Relaxed structures: amorphous La73Y18Al9 oxide

A learned potential made each cell by melting and quenching, and DFT then relaxed it at 0 K.

A cell of the glass, with its volume free (Al4La29O60Y7), relaxed in r2SCAN+rVV10:
100
Lattice="11.6752 0 0 0 11.6752 0 0 0 11.6752" pbc="T T T"
O 0.252 6.621 0.307
O 3.244 2.495 0.442
O 6.096 8.248 0.352
O 4.576 11.093 0.424
O 6.012 2.121 0.603
Y 4.733 4.123 1.135
O 11.26 3.063 1.17
La 10.947 8.55 1.245
La 11.039 0.513 1.335
O 9.197 5.067 1.358
La 7.429 6.558 1.375
La 7.478 10.969 1.36
O 1.845 0.42 1.559
La 8.057 2.905 1.569
O 8.714 8.84 1.579
La 2.128 6.541 1.727
Y 4.228 0.963 1.928
La 4.442 9.149 1.884
Y 1.583 2.644 1.983
O 4.507 6.567 2.124
O 8.968 0.862 2.404
O 6.384 4.345 2.631
O 11.128 10.368 2.774
O 1.313 4.65 2.851
O 2.272 8.632 2.925
O 6.09 0.942 3.137
La 10.645 4.802 3.121
O 6.51 9.625 3.076
O 3.625 2.846 3.179
O 10.744 7.24 3.428
O 3.767 11.059 3.437
O 0.322 1.705 3.665
O 7.725 6.76 3.848
La 1.462 11.095 3.902
La 8.817 8.808 3.985
O 8.893 3.389 4.104
La 5.499 6.614 4.315
La 5.922 2.857 4.353
Al 2.635 8.217 4.595
La 9.92 1.318 4.826
La 2.318 4.154 4.879
O 2.232 6.525 4.877
La 5.621 10.91 4.879
O 4.296 8.532 5.053
O 4.543 4.682 5.186
O 11.304 4.921 5.527
La 11.615 7.259 5.64
O 1.496 9.134 5.578
O 7.265 9.306 5.832
O 10.138 10.613 5.826
O 7.486 0.887 5.857
La 8.552 4.921 5.974
O 1.546 0.248 6.248
O 9.173 7.208 6.33
O 5.012 1.971 6.476
O 6.395 6.556 6.715
Al 7.553 7.868 6.801
O 6.898 3.679 6.972
Al 6.699 1.922 7.081
O 10.145 2.148 7.064
O 4.617 10.949 7.093
Y 3.25 0.981 7.326
O 2.433 3.446 7.336
Y 0.444 10.309 7.272
La 8.474 10.838 7.325
La 4.607 4.754 7.484
La 4.06 8.812 7.588
La 11.624 3.876 7.662
O 11.545 8.179 7.834
O 9.286 4.922 8.184
O 8.153 8.658 8.249
O 7.324 1.346 8.607
O 3.254 6.618 8.662
Y 9.767 7.107 8.738
O 10.548 11.041 8.739
O 2.113 9.74 8.778
O 11.663 5.728 9.212
O 5.538 8.38 9.213
La 9.695 1.611 9.412
O 4.916 3.585 9.421
O 3.251 0.988 9.535
La 7.347 4.502 9.649
La 1.304 7.535 9.719
O 0.045 2.845 9.789
La 2.61 3.3 10.097
La 5.625 0.976 10.304
Y 7.411 8.778 10.337
O 8.27 6.522 10.369
Al 10.482 10.361 10.36
O 9.892 8.734 10.453
La 4.576 6.901 10.739
O 7.096 10.9 10.722
O 8.728 3.172 10.877
La 2.474 10.812 10.954
La 10.712 4.677 11.19
O 9.659 11.671 11.23
O 0.259 10.262 11.366
O 3.019 5.174 11.631
O 6.115 5.211 11.556
O 2.897 8.391 11.602

A cell of the glass, with its volume free (Al3La29O60Y8), relaxed in r2SCAN+rVV10:
100
Lattice="11.8433 0 0 0 11.8433 0 0 0 11.8433" pbc="T T T"
O 3.379 0.863 0.01
Y 7.936 0.844 0.255
Y 1.145 1.282 0.372
La 4.065 3.325 0.629
O 6.144 4.559 0.841
O 7.186 7.828 0.753
O 3.162 5.736 1.037
La 0.802 4.678 1.199
La 9.273 6.715 1.162
O 10.679 8.963 1.531
O 3.64 9.85 1.644
La 6.213 9.88 1.573
La 5.274 6.482 1.717
O 2.121 2.72 1.784
Al 6.875 3.48 2.046
O 1.202 11.679 2.008
O 8.159 2.26 2.085
O 8.063 11.199 2.144
La 1.217 9.173 2.161
La 3.601 0.448 2.498
O 10.828 5.288 2.584
O 5.52 2.427 2.68
O 7.592 4.804 3.002
O 5.981 8.133 3.293
O 5.342 11.165 3.436
La 9.402 9.734 3.505
O 1.27 7.401 3.571
La 9.584 3.513 3.738
O 4.655 5.425 3.677
O 9.129 7.49 3.675
La 7.143 0.735 3.943
Y 0.809 0.458 4.082
Y 11.11 6.586 4.449
La 4.231 9.185 4.374
O 2.821 1.602 4.526
O 11.295 2.118 4.528
O 2.284 10.562 4.512
O 11.191 10.707 4.546
La 7.121 6.427 4.669
La 4.703 3.293 4.754
La 2.89 6.26 5.053
O 8.505 2.048 5.368
O 8.248 10.924 5.397
O 9.691 5.05 5.514
O 0.744 5.362 5.595
O 6.405 4.354 5.943
O 5.735 1.268 6.018
La 0.982 3.107 6.096
O 4.921 7.266 6.055
O 11.197 7.974 6.192
Y 0.746 9.727 6.197
O 4.864 10.208 6.182
O 0.843 0.54 6.349
La 10.047 0.453 6.304
O 3.167 4.129 6.251
O 2.196 8.037 6.434
La 3.479 0.262 6.518
O 7.958 6.679 6.892
Y 7.199 2.65 7.128
Al 9.142 5.385 7.168
Y 6.698 10.988 7.158
La 5.785 5.8 7.737
La 0.736 6.382 7.709
La 9.45 8.462 7.822
O 10.985 10.427 7.759
La 3.936 8.762 7.889
O 2.21 10.37 7.913
O 7.212 9.159 8.107
O 8.029 0.709 8.152
O 0.886 4.051 8.21
O 8.408 4.166 8.198
O 10.375 6.09 8.23
O 2.874 1.585 8.422
O 10.634 1.578 8.457
O 3.182 6.166 8.488
Y 3.155 3.79 8.564
O 4.995 11.174 8.612
La 0.773 0.304 8.701
O 5.518 3.322 8.676
Al 9.255 1.043 9.432
O 6.378 6.361 9.834
La 5.014 1.072 9.956
La 10.753 4.095 9.968
O 9.318 8.484 10.182
O 4.245 8.514 10.306
La 6.861 8.579 10.302
O 8.768 2.347 10.491
La 7.249 4.193 10.525
O 3.111 4.081 10.654
O 9.472 11.655 10.707
La 2.664 6.575 10.795
O 0.87 11.383 10.867
O 0.485 5.734 10.991
La 10.855 9.796 11.166
La 3.048 10.254 11.191
O 9.19 5.139 11.448
O 6.331 11.112 11.481
O 6.219 2.177 11.587
O 1.459 8.696 11.699
O 11.757 2.957 11.75

A cell of the glass, with its volume free (Al4La29O60Y7), relaxed in r2SCAN+rVV10:
100
Lattice="11.7744 0 0 0 11.7744 0 0 0 11.7744" pbc="T T T"
O 8.957 6.461 0.032
La 3.842 4.344 0.107
O 9.847 10.217 0.054
O 9.494 3.505 0.211
Y 10.847 5.341 0.327
La 7.096 2.469 0.445
La 1.385 0.968 0.691
O 6.514 4.908 0.929
La 1.214 8.938 0.962
O 11.035 1.102 1.447
O 3.468 9.318 1.44
O 6.373 9.377 1.401
O 4.977 2.699 1.649
O 7.713 0.373 1.829
La 7.699 7.46 1.848
O 2.129 3.157 1.851
O 3.794 5.741 2.082
La 5.207 11.265 2.223
O 11.333 5.088 2.385
O 0.631 10.682 2.434
La 10.127 10.826 2.387
O 3.126 0.685 2.511
La 10.309 2.874 2.52
Al 3.511 2.385 2.596
O 9.546 8.461 2.67
La 5.769 4.65 3.104
O 7.854 2.842 3.178
O 1.51 7.625 3.253
La 1.921 5.095 3.391
La 3.997 7.911 3.365
Al 7.751 1.073 3.47
O 6.098 6.982 3.579
O 8.437 5.755 3.842
La 10.523 6.768 3.996
O 9.362 0.677 4.071
O 3.862 3.271 4.07
O 4.314 10.141 4.061
O 6.267 0.662 4.305
La 2.04 11.24 4.313
O 10.599 3.339 4.922
O 3.364 6.279 5.072
Y 8.507 3.864 5.154
O 0.597 5.682 5.332
O 0.735 0.897 5.466
Y 5.097 2.174 5.539
O 6.352 4.33 5.567
O 3.566 0.744 5.701
La 6.993 6.792 5.712
O 10.878 8.447 5.665
La 1.434 7.904 5.753
Y 10.48 1.323 5.977
La 4.979 10.564 6.163
O 5.345 8.189 6.388
O 2.515 9.879 6.358
O 9.36 5.44 6.492
O 8.351 2.279 6.849
O 7.527 10.062 6.812
Y 11.51 4.534 6.889
La 2.041 1.874 7.16
La 3.905 5.675 7.181
O 4.215 3.269 7.291
Y 9.796 9.404 7.257
O 10.083 11.569 7.521
O 11.29 2.53 7.635
O 5.862 0.961 7.684
O 2.273 7.263 7.817
Y 7.93 0.215 7.942
La 6.551 3.485 8.05
O 6.159 5.964 7.98
Al 9.268 5.904 8.171
O 8.748 7.563 8.24
O 1.617 4.115 8.487
La 6.528 8.638 8.483
O 2.549 0.311 8.652
O 10.895 5.693 8.801
La 2.222 9.815 8.807
O 11.363 9.318 8.898
O 8.404 4.672 9.091
O 4.704 9.955 9.341
O 8.419 10.167 9.339
La 4.517 0.987 9.721
La 9.893 2.889 9.67
La 1.289 6.482 9.739
O 8.414 1.163 10.021
La 10.93 11.414 9.967
Al 1.404 3.24 10.064
O 5.882 3.252 10.325
O 0.186 1.971 10.355
La 9.725 8.22 10.497
La 6.875 5.738 10.61
O 4.48 6.204 10.64
O 2.87 2.467 10.69
O 2.38 8.348 10.666
O 6.989 8.153 10.797
O 1.068 10.88 11.093
O 1.052 4.596 11.159
La 4.556 8.47 11.374
La 7.514 10.72 11.441
O 11.643 7.3 11.51
O 5.646 0.322 11.62

A cell of the glass, with its volume free (Al3La30O60Y7), relaxed in r2SCAN+rVV10:
100
Lattice="11.7528 0 0 0 11.7528 0 0 0 11.7528" pbc="T T T"
O 9.095 0.814 0.1
Y 4.511 6.257 0.308
O 3.141 11.107 0.515
O 11.342 10.696 0.642
O 2.742 4.885 0.916
La 6.954 0.276 0.958
La 10.103 8.25 1.073
La 8.958 4.826 1.154
O 6.245 5.005 1.167
O 6.283 9.79 1.57
La 4.658 3.073 1.703
La 0.713 3.87 1.921
O 0.853 1.528 2.138
O 11.144 5.99 2.147
La 10.306 0.641 2.154
O 8.418 7.155 2.175
O 10.099 3.018 2.251
O 1.72 8.736 2.288
O 5.506 1.076 2.541
O 4.338 7.141 2.468
La 4.022 9.869 2.475
O 8.171 0.147 3.038
La 2.121 6.568 3.14
La 6.532 6.063 3.234
O 3.023 3.262 3.363
O 10.147 9.063 3.355
O 5.789 3.69 3.664
O 8.562 4.897 3.711
La 7.717 9.637 3.876
O 2.569 11.187 3.857
Y 10.008 6.743 4.002
La 0.508 9.892 4.081
O 0.523 3.811 4.289
O 11.173 0.402 4.442
La 1.582 1.591 4.409
La 6.87 1.663 4.361
Y 10.122 3.486 4.423
O 5.335 9.566 4.401
O 0.399 7.206 4.734
Y 4.181 4.016 5.113
O 2.947 5.822 5.192
O 8.169 7.548 5.163
O 2.54 8.77 5.523
O 5.797 5.706 5.614
O 8.675 2.507 5.701
O 10.247 5.244 5.761
La 4.662 7.706 5.835
La 3.731 10.971 5.888
O 8.302 10.635 5.963
O 5.852 0.518 6.095
O 3.504 1.87 6.078
Al 1.134 7.932 6.169
La 7.945 5.012 6.428
O 11.751 9.258 6.45
La 0.783 4.85 6.498
La 10.041 0.699 6.554
O 0.009 2.437 6.76
O 5.75 3.319 6.829
O 1.619 11.623 6.836
Al 5.026 1.773 7.002
La 9.39 8.678 6.952
O 4.963 9.752 7.431
O 1.085 6.98 7.607
O 2.848 4.003 7.841
La 6.906 10.995 7.928
La 1.848 1.796 8.04
O 4.487 7.036 7.998
O 10.169 10.674 8.093
Y 4.817 4.988 8.167
O 9.518 6.67 8.232
Y 0.643 10.338 8.338
O 5.043 1.11 8.604
O 7.035 5.023 8.597
O 7.725 8.894 8.588
O 8.482 1.316 8.837
O 0.214 4.427 9.015
La 4.325 8.707 9.422
La 11.402 6.675 9.468
O 0.047 0.62 9.559
O 2.574 10.42 9.616
La 6.876 2.822 9.768
La 10.455 2.765 9.804
La 7.85 6.853 9.834
O 11.606 8.993 10.068
O 4.555 4.772 10.306
O 2.73 1.931 10.382
La 2.264 4.237 10.373
La 9.763 10.916 10.368
Y 4.238 0.284 10.501
O 5.947 10.541 10.612
O 8.668 3.781 10.802
O 2.885 7.495 11.009
O 5.907 7.774 11.116
O 9.761 6.526 11.229
O 5.634 1.764 11.47
O 0.334 3.047 11.481
O 8.402 9.305 11.554
La 1.171 0.806 11.731
La 1.62 9.279 11.662
Al 6.649 9.256 11.68

A cell of the glass, with its volume free (Al4La29O60Y7), relaxed in r2SCAN+rVV10:
100
Lattice="11.7056 0 0 0 11.7056 0 0 0 11.7056" pbc="T T T"
O 10.815 5.165 0.119
Y 8.818 9.287 0.261
Y 8.135 0.688 0.493
O 11.035 9.188 0.463
O 1.555 7.54 0.627
O 6.866 10.281 0.696
O 0.84 0.472 0.867
O 3.947 10.062 1.022
O 1.692 3.716 1.067
O 8.031 7.201 1.208
La 8.982 3.945 1.4
O 6.123 3.724 1.587
O 9.359 10.981 1.625
La 5.451 8.397 1.816
La 0.726 5.736 1.875
O 4.093 6.344 1.943
O 3.506 1.697 2.064
La 3.817 4.105 2.178
O 8.351 1.817 2.434
La 11.399 10.463 2.357
La 0.81 2.145 2.732
O 10.883 3.792 2.841
La 3.756 11.322 3.191
La 6.264 2.322 3.368
O 11.263 6.867 3.456
O 7.01 9.001 3.465
La 8.373 7.033 3.585
O 8.232 4.565 3.692
O 9.744 9.118 3.71
O 1.948 4.399 3.825
O 4.109 8.809 3.819
La 8.273 11.017 3.778
O 5.835 0.107 3.924
O 10.546 0.441 4.083
O 1.831 0.604 4.3
O 4.666 3.693 4.48
O 0.549 9.526 4.495
La 9.607 2.697 4.627
Al 11.006 8.253 4.576
La 4.094 6.065 4.917
O 6.387 6.661 4.892
La 0.105 5.279 5.226
O 7.453 2.238 5.371
Y 2.541 8.977 5.389
O 0.101 2.727 5.481
La 5.912 9.149 5.503
La 2.592 2.631 5.634
O 1.797 6.895 5.586
O 10.296 7.24 5.827
Y 0.158 11.587 5.774
O 4.021 10.729 5.926
La 7.129 4.566 6.047
O 7.603 10.834 6.057
O 9.576 4.504 6.534
La 6.077 0.822 6.694
O 4.094 7.856 6.692
O 5.067 5.162 6.878
O 1.775 4.347 7.119
O 1.472 9.81 7.094
O 10.546 10.41 7.238
O 1.228 1.09 7.341
O 3.974 1.773 7.317
O 7.676 8.138 7.362
Y 0.017 2.978 7.78
Y 9.467 6.637 7.789
O 6.59 2.829 7.995
La 2.052 6.702 8.03
La 2.976 11.354 7.988
Al 0.076 9.533 8.115
La 8.399 10.153 8.166
La 5.667 7.189 8.298
O 10.056 1.702 8.396
O 11.489 7.797 8.381
O 5.985 10.855 8.521
La 4.506 3.691 8.57
O 7.601 5.647 8.629
O 10.632 4.752 9.078
O 3.931 5.852 9.114
La 8.555 3.339 9.165
O 0.405 10.32 9.649
O 2.719 8.357 9.828
O 0.635 2.77 10.08
O 9.05 7.845 10.131
O 1.305 5.641 10.209
O 3.205 0.002 10.33
La 10.922 0.614 10.251
Al 0.043 4.42 10.452
O 8.865 11.047 10.46
La 11.371 7.415 10.709
O 5.705 7.491 10.825
La 5.41 10.965 10.796
Y 7.544 6.408 10.9
O 4.34 3.649 11.112
O 7.333 4.209 11.053
La 3.404 6.491 11.233
O 6.202 1.481 11.391
O 9.426 2.222 11.356
La 1.942 9.796 11.422
La 2.544 1.946 11.462
Al 5.977 3.221 11.635

A cell of the glass, with its volume free (Al4La29O60Y7), relaxed in r2SCAN+rVV10:
100
Lattice="11.7775 0 0 0 11.7775 0 0 0 11.7775" pbc="T T T"
O 0.931 9.977 0.317
O 5.169 2.48 0.394
O 10.359 7.501 0.409
Al 2.668 9.978 0.526
O 3.3 11.613 0.746
O 7.557 6.726 0.771
La 6.362 4.617 0.891
O 2.26 4.2 0.958
O 8.868 4.36 1.114
La 8.615 9.045 1.131
O 9.887 1.53 1.318
O 1.161 1.561 1.351
La 11.639 3.507 1.578
O 6.014 9.148 1.556
La 4.2 7.547 1.936
La 0.589 7.758 1.869
O 6.123 0.295 2.005
Al 5.457 1.908 2.009
O 2.676 9.315 2.212
O 11.414 5.728 2.405
O 4.991 5.466 2.647
Y 9.223 5.81 2.683
O 6.77 2.814 2.768
O 8.511 10.73 2.784
Y 8.322 1.135 2.871
La 2.622 0.316 3.002
O 4.047 2.213 3.031
Y 3.072 4.325 3.089
O 9.416 8.042 3.265
O 2.291 6.531 3.359
Y 6.253 10.243 3.416
O 1.134 3.614 3.98
La 10.722 10.674 3.951
O 4.702 8.12 4.103
O 0.378 8.8 4.243
O 7.751 6.17 4.327
O 4.266 10.91 4.328
O 0.84 0.258 4.404
O 9.906 1.247 4.37
O 10.103 4.603 4.449
La 0.381 5.813 4.732
Al 8.492 7.778 4.745
O 6.949 0.391 4.831
La 2.634 8.935 4.83
La 5.572 6.213 5.025
La 5.578 2.373 5.09
Y 0.024 2.185 5.3
O 4.087 4.327 5.253
O 7.199 8.877 5.278
O 10.19 10.706 6.093
O 9.499 7.362 6.163
La 8.884 4.652 6.317
La 8.766 0.867 6.397
La 5.436 10.815 6.429
O 7.332 2.862 6.495
O 1.41 7.401 6.562
O 4.529 1.186 6.859
O 10.268 2.671 6.94
O 0.702 4.738 6.957
O 6.91 5.958 7.047
La 11.271 8.868 7.004
O 3.419 9.849 7.029
O 1.367 1.852 7.114
La 2.91 3.719 7.341
La 7.741 8.142 7.757
O 7.154 11.507 7.83
Al 1.049 6.208 7.859
La 2.372 0.067 8.238
O 4.856 3.8 8.453
O 2.633 6.108 8.664
O 5.415 7.903 8.671
O 9.725 9.08 8.703
O 1.099 9.753 8.726
La 5.967 1.844 8.788
La 3.152 8.407 8.846
O 11.552 6.778 8.896
La 11.68 2.753 8.964
Y 6.037 5.462 9.022
La 8.727 11.033 9.623
O 4.185 0.636 9.741
O 2.076 3.585 9.711
O 7.784 6.865 9.652
O 10.092 1.16 9.887
O 1.183 0.96 10.044
O 7.363 4.132 10.224
La 11.555 8.644 10.422
O 7.194 0.879 10.565
Y 2.582 5.423 10.884
La 9.381 5.815 10.928
O 7.234 9.815 10.855
O 10.836 3.812 10.963
La 6.053 7.934 11.027
O 4.793 5.846 11.133
O 3.856 9.248 11.18
La 8.742 2.478 11.28
La 2.848 2.059 11.411
O 10.007 10.262 11.462
O 1.705 7.251 11.637
La 5.516 11.341 11.586
La 11.524 0.24 11.756
